Relaxed point defects in Sr2Nb8O11 (I4/mmm)

Each is one defect in a periodic cell, named by the atoms that it adds and removes. Nearby atoms may have rearranged, and its site needn't be the most stable one. Unless it was free, the lattice is the bulk crystal's, which may come from another functional.

One interstitial He atom (HeNb8O11Sr2), relaxed in PBEsol with the lattice free:
22
Lattice="-5.8967 0 0 -5.8967 -5.8989 0 14.7418 14.7472 7.9812" pbc="T T T"
O -0.067 0 0.029
Sr -3.015 0 0.324
O -4.479 -1.476 1.895
O -1.551 -1.476 1.895
O -1.551 1.475 1.895
O 1.417 1.475 1.895
Nb -0.067 0 2.025
Nb 2.881 2.949 1.994
O -0.067 2.949 3.973
Nb 1.407 4.424 4.016
Nb 4.355 4.424 4.016
O 2.881 5.899 3.979
Nb 4.355 7.373 4.016
Nb 7.304 7.373 4.016
Nb 5.83 5.899 6.039
Nb 8.778 8.848 6.011
O 1.45 7.32 6.118
O 4.312 7.32 6.118
He 5.83 8.848 6.123
O 7.347 10.377 6.118
O 10.209 10.377 6.118
Sr 8.778 11.798 7.947
